Relaxed surfaces of Zn9Pd8 (Immm)

Miller indices refer to the conventional cell with roughly a = 2.9 Å, b = 3.3 Å, c = 49.1 Å. A slab's termination, or an adsorbate's site, needn't be the most stable one. Unless it was free, the lattice is the bulk crystal's, which may come from another functional.

A (001) slab (8 Pd and 9 Zn atoms), relaxed in r2SCAN:
17
Lattice="2.8902 0 0 0 3.3356 0 0 0 37.4004" pbc="T T F"
Zn 0 0 7.274
Pd 1.445 1.668 8.56
Zn 0 0 10.068
Pd 1.445 1.668 11.48
Zn 0 0 12.933
Pd 1.445 1.668 14.37
Zn 0 0 15.814
Pd 1.445 1.668 17.257
Zn 0 0 18.7
Pd 1.445 1.668 20.144
Zn 0 0 21.587
Pd 1.445 1.668 23.03
Zn 0 0 24.467
Pd 1.445 1.668 25.92
Zn 0 0 27.332
Pd 1.445 1.668 28.84
Zn 0 0 30.127

A (110) slab (40 Pd and 45 Zn atoms), relaxed in r2SCAN:
85
Lattice="4.4136 0 0 -2.2068 24.5363 0 0 0 23.0172" pbc="T T F"
Zn 0.261 11.588 6.967
Zn 2.468 12.947 6.968
Zn 0.265 0.001 7.076
Zn 0.264 2.907 7.076
Zn 0.261 5.799 7.082
Zn 0.258 8.705 7.087
Zn 2.465 15.831 7.087
Zn 2.468 18.739 7.081
Zn -1.943 21.632 7.075
Pd 2.477 10.198 7.228
Pd 0.269 14.337 7.225
Pd 2.48 1.452 7.267
Pd 2.478 4.351 7.27
Pd 2.474 7.25 7.274
Pd 0.267 17.287 7.271
Pd 0.271 20.187 7.269
Pd 0.273 23.086 7.266
Pd 0.383 1.448 9.318
Pd 0.379 4.343 9.321
Pd 0.371 7.243 9.316
Zn 2.578 8.724 9.348
Pd 0.361 10.17 9.292
Zn 2.566 11.602 9.331
Zn 0.361 12.933 9.328
Pd 2.569 14.366 9.293
Zn 0.373 15.813 9.344
Pd 2.579 17.294 9.315
Pd 2.587 20.195 9.32
Pd -1.824 23.089 9.318
Zn 2.597 0.001 9.358
Zn 2.594 2.902 9.362
Zn 2.588 5.803 9.368
Zn 0.383 18.734 9.365
Zn 0.388 21.636 9.36
Zn 0.628 0 11.509
Pd 2.835 1.448 11.509
Zn 0.629 2.899 11.509
Pd 2.836 4.35 11.51
Zn 0.629 5.801 11.509
Pd 2.836 7.258 11.511
Zn 0.629 8.704 11.509
Pd 2.837 10.16 11.511
Zn 0.63 11.546 11.508
Zn 2.834 12.99 11.51
Pd 0.626 14.377 11.506
Zn 2.834 15.833 11.508
Pd 0.627 17.278 11.507
Zn -1.579 18.735 11.508
Pd 0.627 20.186 11.507
Zn -1.579 21.637 11.508
Pd 0.628 23.088 11.508
Zn 0.875 18.733 13.649
Zn 3.073 -0.001 13.66
Pd 0.873 1.447 13.7
Zn 3.075 2.901 13.657
Pd 0.876 4.342 13.698
Zn 3.08 5.802 13.652
Pd 0.884 7.242 13.702
Zn 3.09 8.723 13.673
Pd 0.894 10.17 13.724
Zn 3.102 11.603 13.689
Zn 0.897 12.934 13.686
Pd 3.103 14.366 13.725
Zn 0.885 15.812 13.669
Pd -1.322 17.294 13.701
Pd -1.33 20.194 13.697
Zn 0.869 21.634 13.656
Pd -1.333 23.088 13.699
Pd 3.193 4.349 15.749
Pd 3.197 7.25 15.746
Pd 0.989 17.286 15.743
Pd 0.986 20.185 15.747
Pd 3.19 1.45 15.751
Pd 3.194 10.199 15.792
Pd 0.986 14.338 15.789
Pd 0.983 23.084 15.75
Zn 0.991 -0.001 15.941
Zn 0.992 2.905 15.942
Zn 0.996 5.797 15.937
Zn 0.998 8.705 15.93
Zn -1.209 15.832 15.93
Zn -1.211 18.738 15.936
Zn -1.214 21.63 15.941
Zn 0.995 11.59 16.049
Zn 3.202 12.948 16.05

A (0 1 17) slab (40 Pd and 45 Zn atoms), relaxed in r2SCAN with the first 17 atoms held:
85
Lattice="2.8902 0 0 1.4451 37.4952 0 0 0 23.0636" pbc="T T F"
Zn 0 0.002 11.542
Zn 2.89 4.409 11.547
Pd 1.445 6.624 11.537
Zn 2.89 8.827 11.539
Pd 1.445 11.038 11.533
Zn 2.89 13.243 11.534
Pd 1.445 15.45 11.532
Zn 2.89 17.656 11.532
Pd 1.445 19.861 11.532
Zn 2.89 22.069 11.53
Pd 1.445 24.273 11.531
Zn 2.89 26.484 11.525
Pd 1.445 28.688 11.527
Zn 2.89 30.903 11.516
Pd 1.445 33.118 11.506
Zn 2.89 35.31 11.521
Pd 1.445 2.194 11.558
Zn 1.443 32.662 6.948
Zn 2.888 3.997 7.117
Zn 2.889 8.415 7.097
Zn 2.888 12.826 7.094
Zn 2.889 17.233 7.09
Zn 2.889 21.631 7.088
Zn 2.889 26.018 7.086
Zn 2.89 30.376 7.071
Zn 1.444 37.064 7.141
Pd 1.443 1.788 7.301
Pd 1.443 6.215 7.29
Pd 1.443 10.63 7.283
Pd 1.443 15.039 7.283
Pd 1.443 19.443 7.281
Pd 1.444 23.836 7.279
Pd 1.444 28.212 7.271
Pd 2.89 34.817 7.306
Pd 1.443 8.555 9.338
Pd 1.444 12.97 9.339
Pd 1.444 17.384 9.338
Pd 1.444 21.794 9.339
Pd 1.444 26.208 9.34
Pd 1.444 30.644 9.318
Zn 2.889 32.799 9.278
Zn 2.889 1.926 9.404
Pd 1.443 4.132 9.354
Zn 2.889 6.349 9.388
Zn 2.889 10.769 9.38
Zn 2.889 15.186 9.379
Zn 2.889 19.598 9.378
Zn 2.889 24.012 9.376
Zn 2.889 28.435 9.367
Zn 1.444 35 9.402
Pd 2.889 37.177 9.376
Zn 1.446 0.311 13.662
Pd 1.446 4.667 13.746
Zn 2.891 6.876 13.697
Pd 1.446 9.104 13.724
Zn 2.891 11.299 13.687
Pd 1.446 13.517 13.725
Zn 2.892 15.714 13.686
Pd 1.447 17.928 13.726
Zn 2.892 20.126 13.685
Pd 1.446 22.341 13.725
Zn 2.892 24.542 13.684
Pd 1.447 26.757 13.725
Zn 2.892 28.962 13.676
Pd 1.447 31.18 13.71
Zn 2.892 33.386 13.659
Pd 1.446 35.63 13.687
Zn 2.891 2.513 13.786
Pd 2.89 0.494 15.758
Pd 1.446 7.099 15.793
Pd 1.446 11.475 15.784
Pd 1.447 15.869 15.782
Pd 1.447 20.272 15.781
Pd 1.447 24.681 15.78
Pd 1.447 29.096 15.774
Pd 1.447 33.523 15.763
Zn 2.892 31.315 15.946
Zn 2.892 35.743 15.923
Zn 2.89 4.936 15.993
Zn 2.891 9.294 15.977
Zn 2.892 13.68 15.976
Zn 2.892 18.079 15.973
Zn 2.892 22.485 15.97
Zn 2.892 26.897 15.966
Zn 1.447 2.649 16.116
